Relaxed surfaces of Si3As4O12 (C2)

Miller indices refer to the conventional cell with roughly a = 8.8 Å, b = 4.8 Å, c = 26.7 Å, beta = 102.9°. A slab's termination, or an adsorbate's site, needn't be the most stable one. Unless it was free, the lattice is the bulk crystal's, which may come from another functional.

A (001) slab (16 As, 48 O and 12 Si atoms), relaxed in r2SCAN+rVV10 with the first 54 atoms held:
76
Lattice="4.7941 0 0 0 8.753 0 0 0 39.9966" pbc="T T F"
As 0.859 2.373 11.642
As 3.256 6.749 11.642
O 4.09 1.502 11.795
O 1.693 5.879 11.795
O 1.664 1.203 12.78
O 4.061 5.58 12.78
As 3.327 1.138 13.359
As 0.93 5.515 13.359
O 3.585 2.835 13.946
O 1.188 7.211 13.946
As 3.04 3.646 15.408
As 0.643 8.023 15.408
O 1.66 2.552 15.735
O 4.057 6.928 15.735
O 4.018 2.851 16.681
O 1.621 7.227 16.681
Si 0.777 2.728 17.095
Si 3.174 7.104 17.095
O 1.33 4.05 17.847
O 3.727 8.426 17.847
O 0.893 1.442 18.074
O 3.29 5.818 18.074
Si 4.736 0.405 18.875
Si 2.339 4.782 18.875
O 3.299 3.7 19.588
O 0.902 8.077 19.588
O 3.848 1.154 19.993
O 1.451 5.531 19.993
Si 3.278 2.499 20.664
Si 0.881 6.876 20.664
O 1.772 2.238 21.182
O 4.169 6.614 21.182
O 4.169 2.911 21.951
O 1.772 7.288 21.951
Si 0.881 2.65 22.47
Si 3.278 7.027 22.47
O 1.451 3.995 23.14
O 3.848 8.371 23.14
O 0.902 1.449 23.545
O 3.299 5.826 23.545
Si 4.736 0.367 24.258
Si 2.339 4.744 24.258
O 3.29 3.707 25.06
O 0.893 8.084 25.06
O 3.727 1.1 25.287
O 1.33 5.476 25.287
Si 3.174 2.421 26.039
Si 0.777 6.798 26.039
O 1.621 2.298 26.453
O 4.018 6.675 26.453
O 4.057 2.597 27.399
O 1.66 6.974 27.399
As 0.643 1.503 27.725
As 3.04 5.879 27.725
O 1.645 2.716 7.082
As 2.589 1.213 7.152
As 1.524 4.43 7.565
O 1.352 0.178 7.941
O 4.595 4.535 8.081
O 3.755 1.557 8.496
As 0.155 0.409 9.243
O 2.173 4.252 9.213
As 3.875 4.319 9.706
O 1.166 1.651 10.067
O 3.796 6.087 10.105
O 1.07 2.366 29.206
O 3.695 6.672 29.162
As 3.588 8.413 29.617
As 0.046 3.588 30.04
O 1.882 8.307 30.109
O 3.626 2.445 30.771
O 4.313 8.231 31.249
O 1.235 3.821 31.352
As 1.242 8.294 31.767
O 1.474 1.273 32.135
As 2.456 2.753 32.119

A (100) slab (24 As, 72 O and 18 Si atoms), relaxed in r2SCAN+rVV10 with the first 58 atoms held:
114
Lattice="4.7941 0 0 0 26.5473 0 0 0 30.1266" pbc="T T F"
Si 0.777 4.764 11.711
O 4.018 5.149 11.906
O 1.268 11.855 11.945
O 1.451 25.137 11.873
O 3.299 2.137 12.22
As 0.859 10.193 12.34
O 3.585 7.843 12.381
Si 2.339 23.903 12.409
O 1.33 3.787 12.876
As 3.04 6.259 12.917
As 3.04 20.288 12.904
O 1.33 22.76 12.945
Si 2.339 2.644 13.412
O 3.585 18.704 13.44
As 0.859 16.354 13.481
O 3.299 24.41 13.601
O 1.451 1.41 13.948
O 1.268 14.692 13.876
O 4.018 21.398 13.915
O 1.66 20.413 14.04
Si 0.777 21.783 14.11
O 4.09 16.349 14.365
O 3.29 3.247 14.576
As 3.334 11.873 14.664
O 4.169 0.046 14.801
O 1.664 17.264 14.836
O 1.634 12.326 14.977
As 3.327 17.822 15.004
Si 3.278 25.253 14.976
As 0.93 7.94 15.123
O 4.031 13.436 15.15
Si 0.881 0.509 15.151
O 4.061 8.498 15.291
O 1.772 25.716 15.326
As 0.937 13.889 15.463
O 0.893 22.515 15.551
O 1.693 9.414 15.762
Si 3.174 3.979 16.016
O 4.057 5.349 16.087
O 1.621 4.364 16.212
O 3.848 24.352 16.178
O 3.665 11.07 16.25
O 0.902 1.352 16.525
As 3.256 9.408 16.645
O 1.188 7.058 16.686
Si 4.736 23.118 16.714
O 3.727 3.002 17.182
As 0.643 5.474 17.223
As 0.643 19.503 17.21
O 3.727 21.975 17.25
Si 4.736 1.859 17.718
O 1.188 17.919 17.746
As 3.256 15.569 17.787
O 0.902 23.625 17.907
O 3.665 13.907 18.182
O 1.621 20.613 18.22
O 3.848 0.625 18.254
Si 3.174 20.998 18.416
As 4.63 21.672 7.518
O 0.682 23.32 7.507
O 0.999 20.43 8.033
As 3.626 17.421 8.602
O 1.941 18.013 8.824
Si 0.71 24.177 8.92
O 3.768 21.708 9.122
O 1.374 25.628 9.228
O 3.934 24.295 9.314
O 3.575 15.933 9.569
As 1.167 19.44 9.578
O 4.36 18.659 9.713
O 1.554 23.106 9.819
Si 3.166 22.993 9.906
O 3.177 0.693 10.289
As 1.197 12.768 10.368
O 4.315 13.404 10.395
O 0.234 3.369 10.629
Si 1.794 26.379 10.649
As 3.335 8.726 10.802
Si 4.265 1.886 10.977
O 1.67 9.28 10.987
O 1.912 14.307 10.958
As 3.587 14.908 11.061
O 0.735 0.916 11.156
O 4.089 10.202 11.458
O 3.407 23.073 11.489
O 1.712 6.063 11.608
O 4.109 19.699 18.519
O 1.01 2.689 18.637
O 1.692 15.56 18.669
O 3.132 24.846 18.971
As 1.19 10.854 19.066
O 4.067 16.482 19.14
Si 1.868 23.876 19.149
O 4.309 11.455 19.169
As 0.938 17.036 19.325
O 2.631 22.393 19.498
Si 4.191 25.931 19.478
O 1.918 12.358 19.731
As 3.594 12.994 19.759
O 0.78 25.069 19.837
Si 0.769 2.769 20.22
O 3.951 2.656 20.307
O 1.963 7.103 20.414
As 3.564 6.322 20.549
O 1.178 9.829 20.557
O 1.537 1.467 20.812
O 3.771 0.135 20.899
O 1.371 4.054 21.004
Si 3.107 1.585 21.207
O 4.338 7.749 21.303
As 1.229 8.341 21.524
O 3.396 5.332 22.094
O 3.079 2.442 22.62
As 2.233 4.09 22.609

A (001) slab (8 As, 24 O and 6 Si atoms), relaxed in r2SCAN+rVV10:
38
Lattice="4.7941 0 0 -2.3971 4.3765 0 0 0 38.8728" pbc="T T F"
O 4.27 0.487 6.697
As 2.803 3.612 7.159
O -1.217 4.206 8.654
As 0.831 1.527 9.174
O 3.929 1.263 9.667
O 1.535 1.351 10.803
As 3.231 1.092 11.299
O -1.171 2.771 11.806
As -1.71 3.618 13.256
O 1.719 2.52 13.622
O -0.721 2.862 14.541
Si 0.826 2.728 14.969
O 1.376 4.059 15.706
O 0.933 1.452 15.961
Si -0.018 0.404 16.748
O -1.458 3.688 17.45
O 3.887 1.143 17.872
Si 3.317 2.493 18.534
O 1.811 2.235 19.055
O -0.586 2.915 19.818
Si 0.92 2.656 20.339
O 1.489 4.006 21.001
O 0.939 1.461 21.422
Si -0.018 0.369 22.125
O -1.464 3.697 22.911
O 3.773 1.091 23.166
Si 3.224 2.422 23.904
O 1.676 2.288 24.332
O -0.678 2.629 25.251
As 0.687 1.531 25.617
O 1.226 2.378 27.067
As 0.834 4.057 27.574
O -0.862 3.798 28.07
O 1.532 3.886 29.205
As -1.566 3.622 29.699
O 1.18 0.943 30.219
As 0.406 1.537 31.714
O 4.27 0.285 32.176

A (201) slab (24 As, 72 O and 18 Si atoms), relaxed in r2SCAN+rVV10 with the first 40 atoms held:
114
Lattice="4.7941 0 0 2.3971 27.6695 0 0 0 27.1779" pbc="T T F"
O 1.772 1.197 11.701
Si 3.278 27.515 11.665
O 5.688 24.721 11.807
O 0.893 4.394 11.976
O 4.169 0.249 12.083
Si 3.278 1.6 12.119
O 3.848 26.438 12.712
As 3.256 17.512 12.935
As 5.437 21.488 12.977
O 3.665 15.808 13.066
Si 4.736 25.135 13.05
As 3.327 8.945 13.247
O 5.982 19.84 13.26
As 5.731 12.901 13.406
O 3.727 23.923 13.402
Si 0.777 4.893 13.513
O 1.664 9.469 13.5
O 3.299 2.219 13.607
O 4.018 5.243 13.766
O 1.66 6.235 13.796
O 4.031 13.3 13.785
O 1.693 17.369 13.807
O 4.09 10.301 14.107
O 1.634 14.37 14.129
O 4.057 21.435 14.118
O 6.415 22.427 14.148
O 5.696 25.451 14.307
O 4.061 18.2 14.414
Si 3.174 22.777 14.401
O 1.33 3.747 14.512
As 3.334 14.769 14.509
O 3.585 7.83 14.654
As 5.724 18.725 14.667
O 1.268 11.861 14.848
Si 2.339 2.534 14.864
As 3.04 6.182 14.937
As 5.653 10.158 14.979
O 1.451 1.232 15.202
Si 5.675 26.07 15.796
O 6.566 27.421 15.832
O 0.829 2.974 7.161
O 2.987 25.771 7.791
O 2.216 5.278 8.15
Si 4.636 2.22 8.246
Si 1.853 3.727 8.183
O 3.189 2.879 8.275
O 4.599 0.685 8.403
As 3.132 23.529 8.523
O 1.193 9.108 8.581
As 1.105 10.931 8.568
O 4.142 7.188 8.721
As 5.54 19.32 8.683
O 5.9 17.549 8.796
O 3.392 21.685 8.913
Si 2.419 26.691 8.896
O 4.199 11.083 9.077
As 3.313 14.62 9.075
Si 2.977 6.223 9.29
O 1.612 15.019 9.387
O 6.374 23.548 9.414
O 0.768 3.318 9.469
O 3.979 19.191 9.531
O 5.831 26.156 9.578
As 5.23 8.153 9.844
O 4.005 15.973 9.973
O 3.953 24.198 9.978
O 1.774 6.96 10.07
O 6.354 19.969 10.147
O 1.801 11.228 10.186
As 5.72 16.494 10.2
Si 5.487 24.674 10.169
O 3.374 27.017 10.17
O 3.755 5.175 10.281
As 3.215 20.645 10.303
O 3.505 13.399 10.438
As 3.491 11.676 10.664
Si 4.689 3.982 10.801
O 3.771 2.719 11.072
O 3.279 23.23 15.933
O 3.28 3.216 15.998
O 4.172 26.463 16.206
Si 0.88 0.116 16.276
O 6.36 25.057 16.827
As 2.81 19.849 17.018
As 5.52 15.779 17.301
O 5.948 22.605 17.32
Si 2.451 23.753 17.269
O 1.199 3.182 17.531
Si 2.816 3.26 17.549
O 5.832 14.052 17.462
O 3.219 18.235 17.526
O 0.926 0.665 17.829
As 3.24 10.992 17.813
Si 5.222 21.403 17.932
O 1.54 11.499 18.012
O 6.115 20.06 18.029
O 3.902 15.761 18.082
O 3.536 1.947 18.16
As 0.786 6.674 18.228
O 3.987 7.461 18.224
O 3.736 20.93 18.173
Si 0.349 2.059 18.399
O 3.416 4.488 18.434
O 3.316 23.696 18.539
O 3.935 12.451 18.571
O 1.502 16.481 18.8
As 5.639 12.923 18.854
As 3.143 17.107 18.967
O 1.563 8.02 19.097
O 3.387 9.966 19.297
O 0.653 5.584 19.697
As 3.245 8.255 19.681
O 0.432 2.767 19.88
As 4.263 4.323 20.06

A (20-3) slab (24 As, 72 O and 18 Si atoms), relaxed in r2SCAN+rVV10 with the first 48 atoms held:
114
Lattice="4.7941 0 0 -2.3971 27.424 0 0 0 26.3966" pbc="T T F"
O 1.66 23.88 10.831
O 1.634 16.913 10.929
As -1.46 17.46 10.992
O 3.29 6.319 11.054
O 1.188 10.675 11.121
O -1.209 22.09 11.108
As 0.937 15.305 11.237
O 0.893 26.446 11.175
O -0.763 15.852 11.3
O 1.451 4.403 11.366
O -0.737 8.885 11.397
Si 2.339 0.101 11.917
Si 3.174 7.643 11.98
O 1.621 8.075 11.971
As 0.643 9.53 12.34
As 0.859 20.037 12.251
O 3.299 1.11 12.73
O 4.169 3.601 12.76
Si 0.881 4.175 12.851
As -1.467 22.048 12.902
O -1.067 26.77 12.929
O 1.268 15.344 13.014
O -0.704 20.447 13.033
O 1.664 21.477 13.017
O 1.664 12.623 13.38
O -0.704 13.653 13.364
O 1.268 18.756 13.382
Si 3.278 2.501 13.546
O 3.727 7.331 13.468
As 3.327 12.052 13.494
O 1.772 3.075 13.636
O 0.902 5.566 13.666
As 0.859 14.064 14.146
As 0.643 24.57 14.057
O 1.621 26.025 14.426
Si -1.62 26.457 14.417
Si -0.059 6.575 14.479
O 3.848 2.273 15.031
O -0.737 25.215 14.999
O -0.763 18.248 15.097
O 0.893 7.654 15.222
As 0.937 18.795 15.16
O 0.893 0.357 15.343
O 3.585 12.01 15.289
O 1.188 23.425 15.276
As 3.334 16.64 15.405
O 1.634 17.187 15.468
O 1.66 10.22 15.565
As 3.03 6.561 6.279
O 1.787 5.353 6.579
O -1.121 24.932 6.95
O 1.362 21.015 7.115
O -0.518 6.342 7.501
O -0.146 3.792 7.607
As 3.144 15.141 7.706
Si 0.648 5.197 7.769
As -1.407 18.878 8.185
O 1.655 15.299 8.33
Si -1.296 25.669 8.306
O -0.969 13.634 8.377
O -0.785 27.236 8.386
O 2.317 2.354 8.464
Si 3.793 2.961 8.746
As 1.097 20.795 8.71
O 1.969 25.686 8.91
O 1.75 12.123 9.045
O -0.12 1.701 9.15
O 1.471 5.558 9.109
O -0.664 11.076 9.104
O 1.89 19.228 9.101
O -0.562 20.245 9.065
Si 1.407 1.178 9.174
O -1.035 17.476 9.224
As 1.004 10.536 9.308
O -0.469 24.904 9.568
As 3.34 12.585 9.72
As 2.698 22.823 9.811
O 3.587 4.101 9.873
Si 1.018 25.24 10.11
Si 2.448 5.129 10.357
O 1.647 0.998 10.771
O 4.044 5.678 15.626
Si 0.051 1.547 16.04
Si 1.018 8.86 16.287
O 1.19 2.576 16.524
As 2.698 11.277 16.586
As -1.454 21.516 16.677
O -0.469 9.196 16.828
As 1.004 23.564 17.088
O 2.277 4.975 17.247
Si 3.804 5.498 17.223
O -1.035 16.624 17.172
O 3.868 1.118 17.287
O -0.562 13.855 17.332
O 1.89 14.872 17.295
O -0.664 23.024 17.293
O 1.75 21.977 17.351
O 1.969 8.415 17.487
Si 1.396 3.715 17.651
As 1.097 13.305 17.687
O -0.08 4.323 17.933
O 4.009 6.865 18.011
O -0.969 20.466 18.02
Si 3.498 8.431 18.091
O 1.655 18.801 18.067
As 3.388 15.222 18.212
Si 3.045 1.479 18.627
As -1.65 18.959 18.691
O 2.251 2.884 18.79
O 1.879 0.334 18.896
O 1.362 13.085 19.281
O 3.673 9.168 19.447
O 4.184 1.323 19.817
As 0.633 0.115 20.118
